Relaxed point defects in ThNiGe (P63/mmc)

Each is one defect in a periodic cell, named by the atoms that it adds and removes. Nearby atoms may have rearranged, and its site needn't be the most stable one. Unless it was free, the lattice is the bulk crystal's, which may come from another functional.

One Th vacancy (Ge28Ni28Th27), relaxed in r2SCAN:
83
Lattice="-8.3831 -7.26 0 10.4789 -3.63 0 0 0 15.7921" pbc="T T T"
Th -4.195 -7.269 0.016
Th 0.01 -7.259 0.016
Th 4.163 -7.263 0.011
Th 6.304 -3.653 0.011
Th -2.102 -3.622 0.016
Th 2.107 -3.604 0.011
Th 0 0 0.078
Ge 0.03 -9.694 1.921
Ge -6.315 -6.069 1.921
Ge 6.256 -6.082 1.943
Ge -2.096 -6.05 1.94
Ge 2.084 -6.007 1.943
Ge -0.003 -2.387 1.921
Ge 4.235 -2.431 1.943
Ni 2.097 -8.426 2.025
Ni 8.344 -4.861 2.025
Ni 2.133 -1.233 2.025
Ni -2.061 -8.472 2.09
Ni -4.211 -4.869 2.09
Ni -0.016 -4.809 2.09
Ni 4.192 -4.84 2.094
Th -4.238 -7.257 3.948
Th 0.02 -7.302 3.948
Th 4.127 -7.31 3.948
Th 6.363 -3.661 3.948
Th -2.07 -3.591 3.948
Th 2.085 -3.549 3.948
Ni -2.061 -8.472 5.806
Ni -4.211 -4.869 5.806
Ni -0.016 -4.809 5.806
Ni 4.192 -4.84 5.802
Ni 2.097 -8.426 5.872
Ni 8.344 -4.861 5.872
Ni 2.133 -1.233 5.872
Ge 0.03 -9.694 5.975
Ge -6.315 -6.069 5.975
Ge 6.256 -6.082 5.953
Ge -2.096 -6.05 5.956
Ge 2.084 -6.007 5.953
Ge -0.003 -2.387 5.975
Ge 4.235 -2.431 5.953
Th 0 0 7.818
Th -4.195 -7.269 7.88
Th 0.01 -7.259 7.88
Th 4.163 -7.263 7.885
Th 6.304 -3.653 7.885
Th -2.102 -3.622 7.88
Th 2.107 -3.604 7.885
Ni -0.008 -9.681 9.84
Ge -2.099 -8.471 9.847
Ni 2.096 -6.055 9.844
Ni -6.284 -6.042 9.84
Ni -2.096 -6.05 9.842
Ni 6.292 -6.047 9.844
Ge -4.191 -4.837 9.847
Ge 0.002 -4.842 9.847
Ni 0.005 -2.427 9.84
Ni 4.187 -2.418 9.844
Ge 2.089 -8.482 9.854
Ge 4.192 -4.84 9.856
Ge 8.396 -4.84 9.854
Ge 2.089 -1.199 9.854
Th -4.196 -7.257 11.844
Th 0 -7.265 11.844
Th 4.186 -7.274 11.844
Th -2.091 -3.628 11.844
Th 2.087 -3.619 11.844
Th 6.302 -3.628 11.844
Th 0 0 11.844
Ni -0.008 -9.681 13.848
Ge -2.099 -8.471 13.842
Ge 2.089 -8.482 13.834
Ni 2.096 -6.055 13.844
Ni -6.284 -6.042 13.848
Ni -2.096 -6.05 13.846
Ni 6.292 -6.047 13.844
Ge -4.191 -4.837 13.842
Ge 0.002 -4.842 13.842
Ge 4.192 -4.84 13.832
Ge 8.396 -4.84 13.834
Ni 0.005 -2.427 13.848
Ni 4.187 -2.418 13.844
Ge 2.089 -1.199 13.834

One Ni vacancy (Ge28Ni27Th28), relaxed in r2SCAN:
83
Lattice="-8.3831 -7.26 0 10.4789 -3.63 0 0 0 15.7921" pbc="T T T"
Ge -2.098 -6.047 1.94
Ge 6.291 -6.05 1.94
Ge -0.002 -2.423 1.94
Ge 4.192 -2.42 1.937
Ge -0.012 -9.682 1.959
Ni -2.102 -8.458 2.009
Ge -6.28 -6.06 1.959
Ge 2.101 -6.039 1.959
Ni -4.195 -4.831 2.01
Ni -0.006 -4.848 2.01
Ni 4.205 -4.84 2.009
Ni 8.393 -4.841 2.01
Ni 2.089 -1.221 2.009
Th -4.189 -7.261 3.944
Th -2.096 -3.63 3.944
Th 2.095 -3.627 3.944
Th 6.285 -3.632 3.944
Th 0 -7.258 3.954
Th 4.193 -7.261 3.954
Th -0.002 0 3.954
Ni 2.096 -8.47 5.818
Ni -2.09 -8.471 5.85
Ni -4.196 -4.843 5.851
Ni 0.005 -4.843 5.851
Ni 4.188 -4.844 5.85
Ni 8.383 -4.834 5.851
Ni 2.094 -1.204 5.85
Ge 0.009 -9.675 5.971
Ge 2.096 -6.061 5.971
Ge 6.287 -6.053 5.959
Ge -6.297 -6.045 5.971
Ge -2.093 -6.049 5.959
Ge -0.002 -2.418 5.959
Ge 4.192 -2.42 5.959
Th -4.194 -7.259 7.888
Th -0.007 -7.257 7.904
Th 4.198 -7.256 7.904
Th -2.096 -3.63 7.895
Th 2.096 -3.633 7.888
Th 6.289 -3.628 7.888
Th 0 -0.007 7.904
Ge -2.098 -8.469 9.832
Ge 2.096 -8.47 9.84
Ge -4.19 -4.843 9.831
Ge 0.002 -4.838 9.831
Ge 4.193 -4.838 9.832
Ge 8.38 -4.839 9.831
Ge 2.096 -1.212 9.832
Ni -0.002 -9.679 9.929
Ni -6.287 -6.052 9.929
Ni 6.287 -6.052 9.932
Ni -2.094 -6.049 9.932
Ni 2.097 -6.049 9.929
Ni -0.002 -2.419 9.932
Ni 4.192 -2.42 9.927
Th -4.196 -7.262 11.845
Th -0.001 -7.259 11.847
Th 4.193 -7.26 11.847
Th -2.096 -3.63 11.843
Th 2.1 -3.633 11.845
Th 6.288 -3.625 11.845
Th -0.001 -0.001 11.847
Ni 0.001 -9.679 13.776
Ni -2.087 -6.051 13.765
Ni 2.096 -6.051 13.776
Ni 6.282 -6.058 13.765
Ni -6.289 -6.05 13.776
Ni -0.004 -2.412 13.765
Ni 4.192 -2.42 13.755
Ge -2.097 -8.468 13.862
Ge 2.096 -8.47 13.891
Ge -4.188 -4.845 13.854
Ge 0.002 -4.834 13.854
Ge 4.193 -4.84 13.862
Ge 8.377 -4.841 13.854
Ge 2.095 -1.212 13.862
Th -4.191 -7.261 15.79
Th -0.007 -7.251 15.787
Th 4.203 -7.258 15.787
Th -2.096 -3.63 15.79
Th 2.096 -3.629 15.79
Th 6.286 -3.63 15.79
Th -0.004 -0.011 15.787

One Ge vacancy (Ge27Ni28Th28, net moment 1.7 μB), relaxed in r2SCAN:
83
Lattice="-8.3831 -7.26 0 10.4789 -3.63 0 0 0 15.7921" pbc="T T T"
Ge 0.003 -9.678 1.956
Ni -2.095 -8.47 1.952
Ni 2.096 -8.47 1.958
Ge 2.096 -6.053 1.956
Ge -6.29 -6.048 1.956
Ge -2.098 -6.05 1.959
Ge 6.289 -6.048 1.959
Ni -4.193 -4.839 1.95
Ni 0 -4.842 1.95
Ni 4.191 -4.841 1.952
Ni 8.385 -4.839 1.95
Ge 0.001 -2.422 1.959
Ge 4.192 -2.42 1.967
Ni 2.095 -1.209 1.952
Th -0.007 -7.259 3.947
Th 4.196 -7.255 3.947
Th 0.003 -0.006 3.947
Th -4.191 -7.255 3.958
Th -2.096 -3.63 3.954
Th 2.091 -3.632 3.958
Th 6.291 -3.633 3.958
Ge 0.008 -9.677 5.938
Ge -2.08 -6.054 5.949
Ge 2.094 -6.059 5.938
Ge 6.276 -6.062 5.949
Ge -6.294 -6.044 5.938
Ge -0.005 -2.405 5.949
Ge 4.192 -2.42 5.938
Ni -2.091 -8.471 5.974
Ni -4.189 -4.852 5.97
Ni 0.009 -4.832 5.97
Ni 4.189 -4.844 5.974
Ni 8.372 -4.836 5.97
Ni 2.094 -1.206 5.974
Ni 2.096 -8.47 6.071
Th 2.101 -10.867 7.913
Th -4.183 -7.256 7.892
Th 0.018 -7.276 7.913
Th 4.169 -7.267 7.913
Th -2.096 -3.63 7.886
Th 2.088 -3.624 7.892
Th 6.286 -3.64 7.892
Ge -2.099 -8.446 9.802
Ge -0.031 -4.864 9.8
Ge 8.419 -4.855 9.8
Ge -4.196 -4.801 9.8
Ge 4.214 -4.849 9.802
Ge 2.076 -1.225 9.802
Ni -0.028 -9.696 10.004
Ni -6.259 -6.066 10.004
Ni -2.129 -6.047 10.008
Ni 2.096 -6.018 10.004
Ni 6.306 -6.023 10.008
Ni 0.014 -2.45 10.008
Ni 4.192 -2.42 10.005
Th -4.212 -7.25 11.834
Th 2.097 -3.653 11.834
Th -2.096 -3.63 11.839
Th 6.306 -3.617 11.834
Th -0.013 -7.254 11.854
Th 4.203 -7.252 11.854
Th 0.001 -0.014 11.854
Ni 0.002 -9.675 13.644
Ni -6.292 -6.051 13.644
Ni -2.082 -6.052 13.644
Ni 2.099 -6.054 13.644
Ni 6.279 -6.061 13.644
Ni -0.005 -2.407 13.644
Ni 4.192 -2.42 13.655
Ge 2.096 -8.47 13.842
Ge -2.103 -8.467 13.872
Ge -4.187 -4.848 13.875
Ge 0.004 -4.833 13.875
Ge 4.198 -4.835 13.872
Ge 8.374 -4.84 13.875
Ge 2.097 -1.218 13.872
Th -4.197 -7.262 15.788
Th -0.004 -7.259 15.786
Th 4.194 -7.258 15.786
Th -2.096 -3.63 15.786
Th 2.1 -3.634 15.788
Th 6.288 -3.624 15.788
Th 0.001 -0.004 15.786
